Relaxed structures from a DFT study of the aqueous equilibrium [WO2(HPO4)(OH)2(H2O)]²⁻ + H3PO4 ⇌ [WO2(HPO4)(H2PO4)(OH)(H2O)]²⁻ + H2O; ligand, in any protonation state: phosphate

They can include metastable forms and fragments. Learned potentials proposed many of the starting structures.

A dissolved species (6 H, 12 O, 2 P and 1 W atoms, charge -2, singlet), relaxed in B3LYP-D4 in a continuum of water:
21
pbc="F F F"
W 0.433 1.657 0.139
O -0.719 1.151 -1.43
P -1.757 0.124 -1.954
O -2.86 -0.005 -0.812
O -2.392 0.495 -3.237
O -1.043 -1.275 -2.075
O 1.538 0.02 -0.491
P 1.737 -1.464 -0.039
O 0.354 -2.133 -0.04
O 2.795 -2.18 -0.812
O 2.217 -1.321 1.497
O -0.783 2.601 0.96
O 1.467 1.287 1.773
O 1.41 2.851 -0.653
O -0.956 -0.16 1.073
H -2.425 -0.086 0.075
H -0.508 -1.621 -1.277
H 1.988 -0.417 1.837
H 1.079 1.637 2.59
H -1.016 -0.113 2.039
H -0.559 -1.05 0.836

A dissolved species (4 H, 11 O, 2 P and 1 W atoms, charge -2, singlet), relaxed in B3LYP-D4 in a continuum of water:
18
pbc="F F F"
W -1.469 -0.149 -0.645
O -0.167 1.429 0.043
P 0.29 1.917 -1.405
O -0.783 0.929 -2.148
O -0.006 3.352 -1.681
O 1.682 1.41 -1.704
O -1.119 -0.849 1.168
P 0.009 -0.886 2.256
O -0.415 -1.414 3.566
O 1.164 -1.774 1.638
O 0.546 0.595 2.36
O -1.778 -1.623 -1.518
O -3.035 0.539 -0.392
O 0.942 -1.028 -0.884
H 1.28 -1.587 0.662
H 0.426 1.088 1.486
H 1.46 -0.244 -1.225
H 0.974 -1.704 -1.578

A dissolved species (2 H, 10 O, 2 P and 1 W atoms, charge -2, singlet), relaxed in B3LYP-D4 in a continuum of water:
15
pbc="F F F"
W -0.594 0.211 -1.469
O 1.366 0.399 -0.207
P 0.921 1.762 0.358
O -0.369 1.971 -0.578
O 1.86 2.902 0.375
O 0.334 1.539 1.825
O -1.38 -3.073 0.82
P -0.597 -1.878 0.443
O -0.317 -1.728 -1.132
O -1.171 -0.468 0.684
O 0.849 -1.959 1.114
O 0.285 0.351 -2.954
O -2.256 0.349 -1.937
H 1.365 -1.157 0.853
H -0.296 0.778 1.804

A dissolved species (6 H, 12 O, 2 P and 1 W atoms, charge -2, singlet), relaxed in B3LYP-D4 in a continuum of water:
21
pbc="F F F"
W 0.014 -0.131 1.645
O -1.16 -0.064 -0.164
P -1.139 -0.626 -1.586
O -0.502 0.44 -2.541
O -0.516 -1.985 -1.692
O -2.643 -0.769 -2.106
O 1.497 0.285 0.385
P 2.093 1.569 -0.32
O 3.562 1.418 -0.541
O 1.258 1.898 -1.545
O 1.892 2.747 0.768
O 0.976 -0.673 2.99
O -1.604 -1.008 2.271
O -0.314 1.544 2.024
O 0.517 -2.217 0.723
H 0.245 1.039 -2.108
H -3.14 0.067 -2.141
H 1.045 2.654 1.258
H -2.359 -0.953 1.665
H 0.161 -2.291 -0.211
H 0.115 -2.943 1.226

A dissolved species (6 H, 12 O, 2 P and 1 W atoms, charge -2, singlet), relaxed in B3LYP-D4 in a continuum of water:
21
pbc="F F F"
W -1.457 -0.226 0.541
O -1.087 1.795 0.548
P 0.209 2.636 0.66
O 1.008 2.385 -0.686
O 0.032 4.084 0.898
O 1.055 1.973 1.836
O 0.347 -0.113 -1.075
P 1.433 -1.19 -1.181
O 0.681 -2.561 -1.518
O 2.532 -0.988 -2.156
O 2.035 -1.364 0.291
O -0.054 -0.432 1.646
O -2.829 -0.167 1.592
O -2.325 0.088 -1.184
O -1.468 -2.144 0.058
H 0.878 1.43 -0.98
H -0.187 -2.593 -1.029
H 0.826 1.005 1.927
H -1.745 0.179 -1.956
H 1.359 -1.067 0.966
H -1.243 -2.728 0.801

A dissolved species (4 H, 11 O, 2 P and 1 W atoms, charge -2, singlet), relaxed in B3LYP-D4 in a continuum of water:
18
pbc="F F F"
W 0.635 0.667 1.089
O -0.891 1.264 0.04
P -1.637 1.064 -1.364
O -0.442 0.65 -2.357
O -2.574 -0.111 -1.19
O -2.211 2.353 -1.838
O -0.353 -1.024 1.567
P -0.064 -1.983 0.316
O 0.758 -0.956 -0.515
O 0.588 -3.265 0.674
O -1.448 -2.264 -0.381
O 2.289 -0.126 1.648
O 1.657 1.834 -0.056
O 0.287 1.549 2.517
H -1.938 -1.421 -0.709
H 2.623 1.746 -0.039
H 0.111 -0.059 -1.946
H 2.608 0.081 2.542

A dissolved species (6 H, 12 O, 2 P and 1 W atoms, charge -2, singlet), relaxed in B3LYP-D4 in a continuum of water:
21
pbc="F F F"
W 1.07 -0.248 -0.222
O 0.439 2.622 -2.506
P -0.484 2.529 -1.181
O 0.4 1.608 -0.222
O -1.751 1.769 -1.501
O -0.607 3.907 -0.626
O 0.389 -0.392 1.584
P -0.798 -0.917 2.518
O -0.281 -2.382 2.963
O -0.907 -0.016 3.702
O -2.009 -1.169 1.662
O 2.717 0.072 0.135
O 1.113 -2.16 -0.375
O -1.114 -0.677 -0.757
O 1.183 -0.071 -2.153
H 0.807 1.737 -2.722
H 0.457 -2.357 3.596
H 1.964 -2.599 -0.211
H -1.599 -0.908 0.09
H -1.512 0.186 -1.081
H 0.521 -0.531 -2.694

A dissolved species (4 H, 11 O, 2 P and 1 W atoms, charge -2, singlet), relaxed in B3LYP-D4 in a continuum of water:
18
pbc="F F F"
W 0.526 -1.295 0.037
O 1.502 0.497 0.236
P 1.272 0.72 1.804
O 0.513 -0.705 1.952
O 0.304 1.861 2.026
O 2.536 0.755 2.596
O -1.26 -0.143 -0.181
P -1.729 1.177 -0.814
O -3.157 1.243 -1.22
O -1.406 2.35 0.189
O -0.778 1.411 -2.084
O -0.785 -2.635 0.376
O 1.891 -2.336 0.029
O 0.558 -0.946 -1.866
H -0.696 2.152 0.909
H -0.475 -3.531 0.588
H 1.351 -1.217 -2.359
H -0.168 0.642 -2.217

A dissolved species with 12 outer waters (30 H, 24 O, 2 P and 1 W atoms, charge -2, singlet), relaxed in B3LYP-D4 in a continuum of water:
57
pbc="F F F"
W -0.202 -1.069 1.025
O -0.948 -0.409 -0.879
P -0.553 -0.328 -2.363
O -0.275 1.184 -2.69
O 0.581 -1.238 -2.732
O -1.815 -0.718 -3.229
O 1.373 0.045 0.421
P 1.737 1.56 0.159
O 3.065 1.608 -0.547
O 0.595 2.256 -0.568
O 1.928 2.233 1.585
O 0.7 -1.952 2.236
O -1.755 -2.21 0.919
O -0.933 0.213 1.952
O 0.659 -2.579 -0.431
H 0.099 1.682 -1.864
H -2.61 -0.081 -3.145
H 1.074 2.443 2.083
H -2.095 -2.493 0.029
H 0.793 -2.238 -1.352
H 1.447 -3.127 -0.169
O -4.019 -0.64 1.545
H -3.263 -1.25 1.399
H -3.816 0.11 0.943
O -3.118 1.256 -0.323
H -2.711 2.108 -0.041
H -2.342 0.668 -0.463
O -1.583 3.436 0.449
H -0.758 3.054 0.044
H -1.691 4.314 0.056
O -3.826 0.879 -2.904
H -3.655 1.156 -1.965
H -3.733 1.687 -3.433
O 3.271 -0.372 -2.468
H 2.343 -0.671 -2.579
H 3.2 0.408 -1.868
O 4.912 3.527 -0.005
H 5.498 3.54 -0.777
H 4.239 2.832 -0.213
O 2.842 -3.94 0.318
H 3.344 -3.084 0.252
H 3.19 -4.497 -0.395
O -3.574 0.371 4.073
H -4.426 0.327 4.531
H -3.755 0.004 3.172
O -0.344 2.706 2.837
H -0.844 3.184 2.138
H -0.649 1.778 2.713
O 3.335 -1.678 3.155
H 3.853 -1.617 2.337
H 2.411 -1.781 2.841
O 3.796 -1.435 0.124
H 3.855 -1.239 -0.835
H 2.97 -0.966 0.366
O -2.811 -2.931 -1.486
H -2.562 -2.264 -2.155
H -2.443 -3.763 -1.822

A dissolved species with 12 outer waters (30 H, 24 O, 2 P and 1 W atoms, charge -2, singlet), relaxed in B3LYP-D4 in a continuum of water:
57
pbc="F F F"
W -0.452 -0.099 1.273
O -1.059 0.158 -0.7
P -0.988 -0.276 -2.164
O -0.059 0.757 -2.905
O -0.559 -1.694 -2.365
O -2.439 -0.078 -2.774
O 1.32 0.54 0.562
P 2.009 1.667 -0.297
O 3.214 1.112 -1.008
O 0.99 2.323 -1.223
O 2.528 2.733 0.758
O 0.212 -0.763 2.746
O -2.105 -1.094 1.407
O -1.028 1.484 1.764
O 0.345 -2.01 0.26
H 0.382 1.434 -2.252
H -2.772 0.879 -2.653
H 1.819 3.091 1.39
H -2.78 -1.042 0.68
H 0.046 -2.112 -0.671
H 0.196 -2.879 0.717
O -0.611 5.526 0.885
H -1.367 5.953 1.314
H -0.998 4.789 0.35
O 0.679 3.59 2.391
H 0.243 4.357 1.948
H 0.033 2.857 2.288
O 3.351 -1.295 1.716
H 2.871 -1.957 2.261
H 2.66 -0.661 1.444
O 2.79 0.653 -3.724
H 1.827 0.521 -3.716
H 2.992 0.84 -2.779
O -1.416 3.255 -0.433
H -1.523 2.682 0.355
H -0.524 2.969 -0.764
O -0.018 -4.303 1.62
H -0.117 -5.129 1.124
H -0.895 -4.124 2.053
O -4.033 -1.097 -0.52
H -3.64 -0.778 -1.356
H -4.726 -0.451 -0.312
O -2.275 -3.411 2.791
H -2.273 -2.549 2.3
H -3.111 -3.838 2.55
O -3.17 2.38 -2.344
H -4.061 2.431 -1.965
H -2.562 2.712 -1.63
O 2.009 -2.759 -2.79
H 2.606 -2.331 -2.133
H 1.138 -2.332 -2.659
O 3.797 -1.554 -1.034
H 3.69 -1.729 -0.075
H 3.596 -0.587 -1.085
O 1.758 -2.96 3.335
H 1.298 -3.617 2.773
H 1.16 -2.181 3.278
